Relaxed structures from a DFT study of an adlayer of CO on N/Ti-terminated TiN(100)

They can include metastable forms and reference structures, such as a clean host or a free molecule. Learned potentials proposed many of the starting structures, and made any amorphous part.

A slab (C14N48O14Ti48), relaxed in rev-vdW-DF2 with the first 48 atoms held:
124
Lattice="10.7848 0 0 -4.148 9.9552 0 0 0 22.5" pbc="T T F"
N 0.01 0 6
Ti 2.084 0.415 6
N 4.158 0.83 6
Ti 6.232 1.244 6
N 8.306 1.659 6
Ti -0.405 2.074 6
N 1.669 2.489 6
Ti 3.743 2.904 6
N 5.817 3.318 6
Ti 7.891 3.733 6
N -0.82 4.148 6
Ti 1.254 4.563 6
N 3.328 4.978 6
Ti 5.402 5.392 6
N 7.476 5.807 6
Ti -1.234 6.222 6
N 0.84 6.637 6
Ti 2.914 7.052 6
N 4.988 7.466 6
Ti 7.062 7.881 6
N -1.649 8.296 6
Ti 0.425 8.711 6
N 2.499 9.126 6
Ti 4.573 9.54 6
Ti 0.01 0 8.115
N 2.084 0.415 8.115
Ti 4.158 0.83 8.115
N 6.232 1.244 8.115
Ti 8.306 1.659 8.115
N -0.405 2.074 8.115
Ti 1.669 2.489 8.115
N 3.743 2.904 8.115
Ti 5.817 3.318 8.115
N 7.891 3.733 8.115
Ti -0.82 4.148 8.115
N 1.254 4.563 8.115
Ti 3.328 4.978 8.115
N 5.402 5.392 8.115
Ti 7.476 5.807 8.115
N -1.234 6.222 8.115
Ti 0.84 6.637 8.115
N 2.914 7.052 8.115
Ti 4.988 7.466 8.115
N 7.062 7.881 8.115
Ti -1.649 8.296 8.115
N 0.425 8.711 8.115
Ti 2.499 9.126 8.115
N 4.573 9.54 8.115
N 0.012 0 10.228
Ti 2.081 0.409 10.241
N 4.155 0.824 10.222
Ti 6.241 1.237 10.229
N 8.31 1.661 10.233
Ti -0.41 2.083 10.244
N 1.667 2.484 10.221
N 5.815 3.322 10.25
N -0.824 4.149 10.224
N 3.333 4.976 10.238
Ti -1.235 6.222 10.235
N 0.844 6.638 10.232
N -1.648 8.296 10.23
N 2.501 9.121 10.229
Ti 3.75 2.895 10.258
Ti 7.876 3.758 10.278
Ti 1.255 4.561 10.25
Ti 5.412 5.429 10.251
N 7.477 5.812 10.259
Ti 2.941 7.054 10.255
N 4.988 7.466 10.274
Ti 7.044 7.86 10.255
Ti 0.436 8.713 10.256
Ti 4.576 9.516 10.255
Ti 0.003 0.012 12.333
N 2.073 0.401 12.309
Ti 4.133 0.785 12.333
N 6.226 1.244 12.3
Ti 8.342 1.693 12.334
N -0.397 2.077 12.309
Ti 1.667 2.444 12.328
N 3.744 2.885 12.331
Ti 5.815 3.155 12.339
N 7.865 3.738 12.345
Ti -0.777 4.153 12.338
N 1.252 4.557 12.34
Ti 3.205 4.936 12.317
N -1.196 6.237 12.286
Ti 0.823 6.665 12.333
N 2.895 7.031 12.3
N 7.062 7.894 12.289
Ti -1.634 8.311 12.341
N 0.434 8.704 12.333
N 4.579 9.568 12.322
N 5.345 5.388 12.441
Ti 2.511 9.152 12.366
Ti 7.551 5.844 12.501
Ti 4.962 7.561 12.807
C 5.826 5.563 13.743
C 10.531 0.224 14.495
C 4.203 0.417 14.475
C 1.829 2.114 14.474
C 8.338 2.127 14.474
C -0.388 4.098 14.473
C 3.098 4.699 14.537
C 8.041 5.655 14.532
C 0.684 6.835 14.527
C 3.845 7.383 14.547
C -1.897 8.361 14.498
C 2.721 9.574 14.465
C 5.627 2.936 14.597
C 5.87 7.659 14.672
O 5.388 5.008 14.79
O 4.248 0.131 15.58
O 10.349 0.423 15.608
O 1.954 1.859 15.581
O 8.335 2.449 15.569
O -0.086 4.061 15.576
O 2.8 4.49 15.62
O 0.523 6.963 15.649
O 3.335 7.165 15.566
O -2.019 8.444 15.631
O 2.86 9.864 15.568
O 5.492 2.584 15.679
O 8.131 5.482 15.664
O 6.246 7.589 15.766

A slab (C16N48O16Ti48), relaxed in rev-vdW-DF2 with the first 48 atoms held:
128
Lattice="10.7848 0 0 -4.148 9.9552 0 0 0 22.5" pbc="T T F"
N 0.01 0 6
Ti 2.084 0.415 6
N 4.158 0.83 6
Ti 6.232 1.244 6
N 8.306 1.659 6
Ti -0.405 2.074 6
N 1.669 2.489 6
Ti 3.743 2.904 6
N 5.817 3.318 6
Ti 7.891 3.733 6
N -0.82 4.148 6
Ti 1.254 4.563 6
N 3.328 4.978 6
Ti 5.402 5.392 6
N 7.476 5.807 6
Ti -1.234 6.222 6
N 0.84 6.637 6
Ti 2.914 7.052 6
N 4.988 7.466 6
Ti 7.062 7.881 6
N -1.649 8.296 6
Ti 0.425 8.711 6
N 2.499 9.126 6
Ti 4.573 9.54 6
Ti 0.01 0 8.115
N 2.084 0.415 8.115
Ti 4.158 0.83 8.115
N 6.232 1.244 8.115
Ti 8.306 1.659 8.115
N -0.405 2.074 8.115
Ti 1.669 2.489 8.115
N 3.743 2.904 8.115
Ti 5.817 3.318 8.115
N 7.891 3.733 8.115
Ti -0.82 4.148 8.115
N 1.254 4.563 8.115
Ti 3.328 4.978 8.115
N 5.402 5.392 8.115
Ti 7.476 5.807 8.115
N -1.234 6.222 8.115
Ti 0.84 6.637 8.115
N 2.914 7.052 8.115
Ti 4.988 7.466 8.115
N 7.062 7.881 8.115
Ti -1.649 8.296 8.115
N 0.425 8.711 8.115
Ti 2.499 9.126 8.115
N 4.573 9.54 8.115
N 0.01 0.006 10.218
Ti 2.087 0.414 10.224
N 4.151 0.813 10.21
Ti 6.234 1.204 10.223
N 8.301 1.663 10.239
Ti -0.421 2.085 10.238
N 1.656 2.48 10.206
Ti 3.74 2.89 10.227
Ti 7.874 3.774 10.25
N -0.83 4.147 10.218
Ti 1.243 4.561 10.234
Ti -1.231 6.221 10.223
N 0.849 6.641 10.247
Ti 7.059 7.872 10.209
N -1.639 8.305 10.216
Ti 0.457 8.712 10.229
Ti 4.56 9.516 10.214
N 5.811 3.3 10.255
N 3.327 4.977 10.251
Ti 5.419 5.419 10.261
N 7.477 5.815 10.27
Ti 2.941 7.082 10.25
N 4.995 7.469 10.27
N 2.506 9.111 10.272
Ti 0.07 0.04 12.316
N 2.062 0.411 12.295
Ti 4.092 0.788 12.342
N 6.223 1.224 12.324
Ti 8.359 1.55 12.31
N -0.438 2.08 12.299
Ti 1.621 2.45 12.308
N 3.698 2.859 12.314
Ti 5.692 3.087 12.319
Ti -0.739 4.177 12.345
N 1.242 4.553 12.32
Ti 3.186 4.788 12.312
N -1.199 6.265 12.3
Ti 0.754 6.659 12.333
N 7.106 7.943 12.251
Ti -1.635 8.343 12.304
N 0.421 8.691 12.28
N 4.591 9.574 12.31
N 7.826 3.685 12.38
N 5.328 5.325 12.396
N 2.89 7.02 12.47
Ti 5.068 7.638 12.535
Ti 7.573 5.97 12.558
Ti 2.446 9.213 12.806
C 7.849 4.234 13.656
C 5.797 5.499 13.688
C 3.421 7.21 13.761
C 3.623 1.042 14.416
C 1.249 2.459 14.45
C 8.699 1.803 14.542
C -0.639 4.342 14.49
C -1.537 8.409 14.5
C -3.961 9.877 14.509
C 5.741 2.673 14.637
C 3.204 4.503 14.607
C 7.871 6.253 14.603
C 0.847 6.622 14.607
C 5.524 7.677 14.575
C 1.418 9.28 14.634
C 3.404 9.425 14.649
O 7.693 3.64 14.732
O 5.36 5.042 14.744
O 3.004 6.727 14.829
O 3.312 1.154 15.511
O 9.123 1.752 15.603
O 1.02 2.433 15.565
O -0.685 4.412 15.628
O -1.49 8.476 15.635
O -3.813 9.847 15.639
O 5.709 2.304 15.717
O 3.035 4.169 15.688
O 7.918 6.138 15.742
O 0.565 6.624 15.715
O 5.582 7.534 15.713
O 1.038 9.251 15.727
O 3.807 9.411 15.733

A slab (C16N48O16Ti48), relaxed in rev-vdW-DF2 with the first 48 atoms held:
128
Lattice="10.7848 0 0 -4.148 9.9552 0 0 0 22.5" pbc="T T F"
N 0.01 0 6
Ti 2.084 0.415 6
N 4.158 0.83 6
Ti 6.232 1.244 6
N 8.306 1.659 6
Ti -0.405 2.074 6
N 1.669 2.489 6
Ti 3.743 2.904 6
N 5.817 3.318 6
Ti 7.891 3.733 6
N -0.82 4.148 6
Ti 1.254 4.563 6
N 3.328 4.978 6
Ti 5.402 5.392 6
N 7.476 5.807 6
Ti -1.234 6.222 6
N 0.84 6.637 6
Ti 2.914 7.052 6
N 4.988 7.466 6
Ti 7.062 7.881 6
N -1.649 8.296 6
Ti 0.425 8.711 6
N 2.499 9.126 6
Ti 4.573 9.54 6
Ti 0.01 0 8.115
N 2.084 0.415 8.115
Ti 4.158 0.83 8.115
N 6.232 1.244 8.115
Ti 8.306 1.659 8.115
N -0.405 2.074 8.115
Ti 1.669 2.489 8.115
N 3.743 2.904 8.115
Ti 5.817 3.318 8.115
N 7.891 3.733 8.115
Ti -0.82 4.148 8.115
N 1.254 4.563 8.115
Ti 3.328 4.978 8.115
N 5.402 5.392 8.115
Ti 7.476 5.807 8.115
N -1.234 6.222 8.115
Ti 0.84 6.637 8.115
N 2.914 7.052 8.115
Ti 4.988 7.466 8.115
N 7.062 7.881 8.115
Ti -1.649 8.296 8.115
N 0.425 8.711 8.115
Ti 2.499 9.126 8.115
N 4.573 9.54 8.115
N 4.161 0.826 10.22
Ti 6.232 1.242 10.232
N 8.311 1.67 10.221
Ti -0.409 2.072 10.233
N 1.668 2.478 10.21
Ti 3.749 2.897 10.233
N 5.821 3.325 10.228
Ti 7.883 3.771 10.226
N -0.827 4.136 10.213
Ti 1.244 4.559 10.24
N 3.33 4.981 10.247
Ti 5.421 5.422 10.244
N 7.464 5.81 10.243
Ti -1.274 6.213 10.228
Ti 7.032 7.85 10.221
N -1.652 8.293 10.245
Ti 4.57 9.521 10.227
N -4.135 9.954 10.222
Ti 2.099 0.403 10.252
N 0.829 6.626 10.262
Ti 2.936 7.085 10.258
N 4.981 7.466 10.28
Ti 0.467 8.714 10.252
N 2.507 9.13 10.272
Ti 0.004 0.057 12.328
N 2.101 0.395 12.296
Ti 4.162 0.939 12.345
N 6.254 1.3 12.274
Ti 8.334 1.703 12.309
N -0.401 2.059 12.299
Ti 1.654 2.458 12.31
N 3.748 2.912 12.312
Ti 5.868 3.346 12.336
N 7.884 3.742 12.291
Ti -0.851 4.077 12.34
N 1.25 4.521 12.325
Ti 3.321 4.836 12.315
N 5.405 5.361 12.306
N -1.275 6.206 12.334
Ti 0.678 6.416 12.326
N 7.069 7.886 12.339
Ti -1.789 8.292 12.318
N 4.614 9.573 12.267
N 2.88 6.989 12.441
N 0.404 8.639 12.377
Ti 2.626 9.272 12.569
Ti 5.109 7.476 12.735
Ti 7.514 5.793 12.902
C 2.881 7.501 13.74
C 0.871 8.876 13.652
C 1.844 2.199 14.449
C -0.496 3.739 14.435
C 5.343 6.28 14.433
C -0.091 0.31 14.49
C 4.282 1.096 14.478
C 8.285 1.819 14.502
C 5.784 3.298 14.519
C -1.684 8.825 14.494
C 2.963 4.781 14.597
C 0.288 6.317 14.634
C 2.676 9.695 14.597
C 7.914 4.868 14.729
C 4.987 8.276 14.675
O 0.376 8.486 14.721
C 7.527 6.834 14.75
O 2.603 6.932 14.803
O 5.136 5.727 15.44
O -0.286 3.487 15.53
O -1.88 9.294 15.519
O -0.162 0.544 15.604
O 4.36 1.085 15.617
O 8.28 1.895 15.639
O 1.937 2.043 15.573
O 5.74 3.222 15.656
O 2.726 4.479 15.671
O -0.047 6.136 15.711
O 2.515 9.707 15.734
O 8.035 4.508 15.825
O 7.449 7.241 15.834
O 4.837 8.491 15.797

A slab (C16N48O16Ti48), relaxed in rev-vdW-DF2 with the first 48 atoms held:
128
Lattice="10.7848 0 0 -4.148 9.9552 0 0 0 22.5" pbc="T T F"
N 0.01 0 6
Ti 2.084 0.415 6
N 4.158 0.83 6
Ti 6.232 1.244 6
N 8.306 1.659 6
Ti -0.405 2.074 6
N 1.669 2.489 6
Ti 3.743 2.904 6
N 5.817 3.318 6
Ti 7.891 3.733 6
N -0.82 4.148 6
Ti 1.254 4.563 6
N 3.328 4.978 6
Ti 5.402 5.392 6
N 7.476 5.807 6
Ti -1.234 6.222 6
N 0.84 6.637 6
Ti 2.914 7.052 6
N 4.988 7.466 6
Ti 7.062 7.881 6
N -1.649 8.296 6
Ti 0.425 8.711 6
N 2.499 9.126 6
Ti 4.573 9.54 6
Ti 0.01 0 8.115
N 2.084 0.415 8.115
Ti 4.158 0.83 8.115
N 6.232 1.244 8.115
Ti 8.306 1.659 8.115
N -0.405 2.074 8.115
Ti 1.669 2.489 8.115
N 3.743 2.904 8.115
Ti 5.817 3.318 8.115
N 7.891 3.733 8.115
Ti -0.82 4.148 8.115
N 1.254 4.563 8.115
Ti 3.328 4.978 8.115
N 5.402 5.392 8.115
Ti 7.476 5.807 8.115
N -1.234 6.222 8.115
Ti 0.84 6.637 8.115
N 2.914 7.052 8.115
Ti 4.988 7.466 8.115
N 7.062 7.881 8.115
Ti -1.649 8.296 8.115
N 0.425 8.711 8.115
Ti 2.499 9.126 8.115
N 4.573 9.54 8.115
N 0.008 -0.001 10.226
N 4.156 0.825 10.225
Ti 6.23 1.243 10.24
N 8.305 1.673 10.223
Ti -0.414 2.082 10.222
N 1.67 2.477 10.211
Ti 3.75 2.905 10.237
N 5.821 3.323 10.238
Ti 7.878 3.787 10.24
N -0.829 4.141 10.215
Ti 1.249 4.563 10.229
N 3.341 4.984 10.244
N 7.469 5.811 10.189
N -1.647 8.287 10.246
Ti 0.451 8.699 10.242
Ti 4.569 9.528 10.245
Ti 2.091 0.396 10.25
Ti 5.437 5.41 10.277
Ti -1.272 6.21 10.259
N 0.832 6.621 10.268
Ti 2.922 7.082 10.28
N 4.985 7.464 10.253
Ti 7.055 7.84 10.253
N 2.499 9.128 10.274
Ti 0.023 0.099 12.329
N 2.084 0.401 12.296
Ti 4.097 0.934 12.332
N 6.219 1.285 12.28
Ti 8.32 1.67 12.317
N -0.409 2.087 12.287
Ti 1.649 2.502 12.31
N 3.745 2.911 12.317
N 7.886 3.754 12.307
Ti -0.891 4.096 12.349
N 1.25 4.523 12.3
Ti 3.383 4.851 12.325
N 4.586 9.596 12.271
Ti 5.875 3.347 12.368
N 5.411 5.391 12.366
N -1.254 6.194 12.36
Ti 0.753 6.387 12.352
N 2.889 6.987 12.445
Ti 5.143 7.524 12.416
N 7.072 7.865 12.364
Ti -1.831 8.223 12.355
N 0.385 8.662 12.355
Ti 2.531 9.268 12.617
Ti 7.49 5.695 13.332
C 3.003 7.552 13.715
C 0.783 8.661 13.668
C 5.681 2.807 14.447
C 5.147 8.321 14.39
C 0.127 0.593 14.455
C 3.77 0.839 14.481
C 8.297 1.611 14.515
C 1.861 2.78 14.452
C -0.788 3.801 14.48
C 3.698 4.929 14.545
C -2.134 8.513 14.504
C 2.456 9.624 14.647
C 0.969 5.945 14.681
O 0.202 8.189 14.652
O 3.036 6.964 14.804
C -2.067 6.134 14.945
C 7.4 4.451 15.004
C 6.371 6.434 15.041
O 5.017 8.836 15.41
O 0.186 0.924 15.544
O 5.586 2.415 15.518
O 3.572 0.731 15.599
O 1.983 2.96 15.572
O -0.679 3.572 15.597
O 4.042 4.71 15.613
O -2.42 8.734 15.593
O 8.326 1.586 15.654
O 1.004 5.635 15.774
O 2.284 9.582 15.784
O -1.566 6.246 15.981
O 7.448 4.084 16.105
O 6.112 6.552 16.161

A slab (C17N48O17Ti48), relaxed in rev-vdW-DF2 with the first 48 atoms held:
130
Lattice="10.7848 0 0 -4.148 9.9552 0 0 0 22.5" pbc="T T F"
N 0.01 0 6
Ti 2.084 0.415 6
N 4.158 0.83 6
Ti 6.232 1.244 6
N 8.306 1.659 6
Ti -0.405 2.074 6
N 1.669 2.489 6
Ti 3.743 2.904 6
N 5.817 3.318 6
Ti 7.891 3.733 6
N -0.82 4.148 6
Ti 1.254 4.563 6
N 3.328 4.978 6
Ti 5.402 5.392 6
N 7.476 5.807 6
Ti -1.234 6.222 6
N 0.84 6.637 6
Ti 2.914 7.052 6
N 4.988 7.466 6
Ti 7.062 7.881 6
N -1.649 8.296 6
Ti 0.425 8.711 6
N 2.499 9.126 6
Ti 4.573 9.54 6
Ti 0.01 0 8.115
N 2.084 0.415 8.115
Ti 4.158 0.83 8.115
N 6.232 1.244 8.115
Ti 8.306 1.659 8.115
N -0.405 2.074 8.115
Ti 1.669 2.489 8.115
N 3.743 2.904 8.115
Ti 5.817 3.318 8.115
N 7.891 3.733 8.115
Ti -0.82 4.148 8.115
N 1.254 4.563 8.115
Ti 3.328 4.978 8.115
N 5.402 5.392 8.115
Ti 7.476 5.807 8.115
N -1.234 6.222 8.115
Ti 0.84 6.637 8.115
N 2.914 7.052 8.115
Ti 4.988 7.466 8.115
N 7.062 7.881 8.115
Ti -1.649 8.296 8.115
N 0.425 8.711 8.115
Ti 2.499 9.126 8.115
N 4.573 9.54 8.115
N 0.013 0.003 10.224
Ti 6.211 1.222 10.233
N 8.304 1.661 10.214
Ti -0.393 2.068 10.228
N 1.67 2.473 10.218
Ti 3.741 2.893 10.214
N 5.82 3.322 10.221
Ti 7.896 3.749 10.233
N -0.83 4.148 10.23
Ti 1.238 4.562 10.231
N 3.33 4.979 10.234
Ti 5.408 5.432 10.246
N 7.47 5.812 10.232
Ti -1.265 6.261 10.242
N -1.647 8.295 10.222
Ti 4.572 9.51 10.236
Ti 2.108 0.372 10.263
N 4.15 0.819 10.262
N 0.843 6.639 10.253
Ti 2.935 7.096 10.256
N 4.994 7.47 10.279
Ti 7.074 7.89 10.275
Ti 0.409 8.711 10.291
N 2.494 9.129 10.26
Ti 0.01 0.03 12.348
N 2.073 0.385 12.314
N 6.232 1.298 12.264
Ti 8.334 1.721 12.289
N -0.415 2.083 12.301
Ti 1.639 2.502 12.327
N 3.738 2.904 12.268
Ti 5.844 3.314 12.309
N 7.906 3.729 12.297
Ti -0.835 4.084 12.336
N 1.24 4.525 12.296
Ti 3.371 4.858 12.306
N 5.397 5.372 12.277
Ti 0.7 6.443 12.325
N 7.065 7.91 12.312
N 4.601 9.575 12.257
Ti 7.508 5.798 12.383
N -1.248 6.224 12.375
N 2.913 7.042 12.414
Ti 4.088 0.87 12.524
N 0.377 8.619 12.465
Ti 2.577 9.26 12.548
Ti 5.057 7.451 12.777
Ti -1.882 8.334 13.165
C 3.074 7.558 13.694
C 0.718 9.16 13.688
C 1.376 6.174 14.416
C -0.101 0.374 14.468
C 4.216 1.351 14.549
C 8.296 1.77 14.484
C 1.657 2.491 14.491
C 6.016 3.341 14.482
C 3.431 4.505 14.493
C 7.83 5.456 14.465
C 5.338 6.394 14.55
C 2.547 9.755 14.53
C -0.648 3.964 14.62
C 4.86 8.351 14.654
O 2.592 6.892 14.764
C -3.078 7.846 14.859
O 0.499 8.489 14.867
C -1.781 9.546 14.905
C -0.681 7.737 15.005
O 1.043 5.38 15.256
O -0.186 0.618 15.582
O 8.278 1.834 15.617
O 1.656 2.504 15.63
O 6.136 3.343 15.614
O 3.535 4.223 15.589
O 7.98 5.201 15.571
O 5.395 5.933 15.605
O 4.341 1.485 15.682
O -0.744 3.627 15.7
O 4.654 8.666 15.745
O 2.39 9.885 15.666
O 7.268 7.79 15.922
O 2.31 0.001 15.983
O -0.804 7.078 15.994

A slab (C17N48O17Ti48), relaxed in rev-vdW-DF2 with the first 48 atoms held:
130
Lattice="10.7848 0 0 -4.148 9.9552 0 0 0 22.5" pbc="T T F"
N 0.01 0 6
Ti 2.084 0.415 6
N 4.158 0.83 6
Ti 6.232 1.244 6
N 8.306 1.659 6
Ti -0.405 2.074 6
N 1.669 2.489 6
Ti 3.743 2.904 6
N 5.817 3.318 6
Ti 7.891 3.733 6
N -0.82 4.148 6
Ti 1.254 4.563 6
N 3.328 4.978 6
Ti 5.402 5.392 6
N 7.476 5.807 6
Ti -1.234 6.222 6
N 0.84 6.637 6
Ti 2.914 7.052 6
N 4.988 7.466 6
Ti 7.062 7.881 6
N -1.649 8.296 6
Ti 0.425 8.711 6
N 2.499 9.126 6
Ti 4.573 9.54 6
Ti 0.01 0 8.115
N 2.084 0.415 8.115
Ti 4.158 0.83 8.115
N 6.232 1.244 8.115
Ti 8.306 1.659 8.115
N -0.405 2.074 8.115
Ti 1.669 2.489 8.115
N 3.743 2.904 8.115
Ti 5.817 3.318 8.115
N 7.891 3.733 8.115
Ti -0.82 4.148 8.115
N 1.254 4.563 8.115
Ti 3.328 4.978 8.115
N 5.402 5.392 8.115
Ti 7.476 5.807 8.115
N -1.234 6.222 8.115
Ti 0.84 6.637 8.115
N 2.914 7.052 8.115
Ti 4.988 7.466 8.115
N 7.062 7.881 8.115
Ti -1.649 8.296 8.115
N 0.425 8.711 8.115
Ti 2.499 9.126 8.115
N 4.573 9.54 8.115
Ti 2.097 0.408 10.241
N 4.163 0.827 10.224
Ti 6.24 1.239 10.238
N 8.307 1.661 10.223
Ti -0.419 2.058 10.236
N 1.671 2.477 10.207
Ti 3.762 2.902 10.239
N 5.825 3.324 10.229
Ti 7.881 3.769 10.234
N -0.824 4.138 10.224
Ti 1.254 4.554 10.216
N 3.341 4.981 10.237
Ti 5.428 5.426 10.248
N 7.472 5.813 10.225
Ti -1.282 6.236 10.187
Ti 2.933 7.081 10.237
Ti 7.047 7.852 10.236
Ti 4.573 9.511 10.231
N -4.139 9.949 10.221
N 0.84 6.627 10.264
N 4.984 7.463 10.273
N -1.658 8.305 10.282
Ti 0.446 8.71 10.276
N 2.499 9.123 10.276
N -1.309 6.161 12.25
Ti 10.751 0.047 12.335
N 2.074 0.436 12.272
Ti 4.143 0.973 12.333
N 6.241 1.296 12.283
Ti 8.331 1.685 12.325
N -0.402 2.054 12.325
Ti 1.643 2.47 12.301
N 3.749 2.909 12.33
Ti 5.884 3.35 12.341
N 7.909 3.746 12.301
Ti -0.828 4.002 12.314
N 1.26 4.517 12.293
Ti 3.344 4.841 12.31
N 5.429 5.355 12.328
Ti 0.834 6.423 12.32
N 7.052 7.875 12.342
N 4.603 9.547 12.27
N 2.89 6.978 12.434
N 0.377 8.679 12.431
Ti -1.832 8.373 12.48
Ti 2.613 9.246 12.579
Ti 5.066 7.438 12.807
Ti 7.492 5.788 12.981
C -1.181 6.689 13.545
C 0.896 8.869 13.707
C 2.713 7.478 13.763
O -0.102 6.355 14.184
C 1.568 2.174 14.449
C 10.641 0.019 14.495
C 4.107 1.25 14.496
C 8.568 1.897 14.492
C 5.957 3.235 14.522
C -0.35 4.145 14.504
C 2.956 4.653 14.537
C 5.13 6.247 14.495
C 2.674 9.901 14.545
C -1.68 8.965 14.644
C 4.744 8.205 14.736
C 7.957 4.953 14.812
O 2.413 6.848 14.774
C 7.291 6.845 14.793
O 0.394 8.704 14.806
O 5.078 5.626 15.478
O 10.611 0.121 15.632
O 4.089 1.406 15.625
O 1.519 2.003 15.574
O 8.749 2.028 15.61
O -0.066 4.116 15.607
O 2.783 4.32 15.613
O 6.637 0.181 15.653
O 6.019 3.081 15.65
O -1.852 9.234 15.743
O 7.268 7.323 15.846
O 8.138 4.631 15.911
O 4.533 8.402 15.855
O -0.356 6.801 17.298
C 0.688 7.11 17.616

A slab (C17N48O17Ti48), relaxed in rev-vdW-DF2 with the first 48 atoms held:
130
Lattice="10.7848 0 0 -4.148 9.9552 0 0 0 22.5" pbc="T T F"
N 0.01 0 6
Ti 2.084 0.415 6
N 4.158 0.83 6
Ti 6.232 1.244 6
N 8.306 1.659 6
Ti -0.405 2.074 6
N 1.669 2.489 6
Ti 3.743 2.904 6
N 5.817 3.318 6
Ti 7.891 3.733 6
N -0.82 4.148 6
Ti 1.254 4.563 6
N 3.328 4.978 6
Ti 5.402 5.392 6
N 7.476 5.807 6
Ti -1.234 6.222 6
N 0.84 6.637 6
Ti 2.914 7.052 6
N 4.988 7.466 6
Ti 7.062 7.881 6
N -1.649 8.296 6
Ti 0.425 8.711 6
N 2.499 9.126 6
Ti 4.573 9.54 6
Ti 0.01 0 8.115
N 2.084 0.415 8.115
Ti 4.158 0.83 8.115
N 6.232 1.244 8.115
Ti 8.306 1.659 8.115
N -0.405 2.074 8.115
Ti 1.669 2.489 8.115
N 3.743 2.904 8.115
Ti 5.817 3.318 8.115
N 7.891 3.733 8.115
Ti -0.82 4.148 8.115
N 1.254 4.563 8.115
Ti 3.328 4.978 8.115
N 5.402 5.392 8.115
Ti 7.476 5.807 8.115
N -1.234 6.222 8.115
Ti 0.84 6.637 8.115
N 2.914 7.052 8.115
Ti 4.988 7.466 8.115
N 7.062 7.881 8.115
Ti -1.649 8.296 8.115
N 0.425 8.711 8.115
Ti 2.499 9.126 8.115
N 4.573 9.54 8.115
N 0.01 0.02 10.197
Ti 2.101 0.408 10.219
N 4.165 0.808 10.214
Ti 6.233 1.236 10.241
N 8.304 1.671 10.22
Ti -0.419 2.09 10.221
N 1.67 2.474 10.193
Ti 3.76 2.881 10.198
Ti 7.862 3.754 10.25
N -0.83 4.148 10.238
Ti 1.246 4.558 10.216
N 3.328 4.963 10.235
Ti 2.93 7.068 10.248
Ti 7.058 7.886 10.192
N -1.645 8.3 10.237
Ti 4.561 9.55 10.187
N 5.817 3.316 10.27
Ti 5.415 5.411 10.269
N 7.471 5.825 10.261
Ti -1.237 6.216 10.277
N 0.847 6.62 10.276
N 4.983 7.481 10.258
Ti 0.459 8.684 10.255
N 2.502 9.12 10.266
N 4.599 9.621 12.236
Ti 0.023 0.082 12.286
N 2.087 0.42 12.302
Ti 4.138 0.881 12.328
N 6.228 1.228 12.318
Ti 8.326 1.62 12.337
N -0.412 2.067 12.288
Ti 1.654 2.422 12.296
N 3.733 2.841 12.273
N 7.948 3.787 12.331
Ti -0.679 4.053 12.333
N 1.281 4.448 12.326
Ti 3.244 4.742 12.286
N 7.062 7.992 12.278
Ti -1.773 8.424 12.292
N 5.298 5.318 12.359
Ti 7.342 6.023 12.418
N -1.373 6.226 12.408
N 2.885 6.95 12.426
N 0.366 8.648 12.391
Ti 5.798 3.16 12.518
Ti 0.868 6.406 12.482
Ti 5.069 7.691 12.507
Ti 2.574 9.221 12.54
C 7.444 3.779 13.628
C 5.474 5.898 13.624
C -0.759 6.162 13.65
C 3.434 7.264 13.685
C 0.914 8.678 13.679
C -0.085 0.318 14.471
C 4.214 0.945 14.517
C 8.305 1.589 14.532
C 1.797 2.233 14.46
C -0.599 3.733 14.551
C 3.383 4.5 14.637
C 5.296 8.123 14.586
C -1.798 8.698 14.571
C 2.746 9.496 14.609
C 5.651 3.048 14.659
O 8.026 4.141 14.66
O 5.245 5.364 14.719
C 1.319 6.088 14.679
C 7.627 6.404 14.681
O 0.374 8.364 14.738
O -1.259 6.252 14.775
O 3.065 6.88 14.804
O -0.135 0.505 15.594
O 1.871 2.053 15.581
O 4.255 0.88 15.654
O 8.282 1.689 15.667
O -0.388 3.539 15.655
O 3.252 4.185 15.73
O 5.18 8.137 15.721
O -2.018 8.992 15.651
O 2.622 9.448 15.748
O 5.87 2.959 15.781
O 1.069 5.787 15.759
O 7.313 6.592 15.771
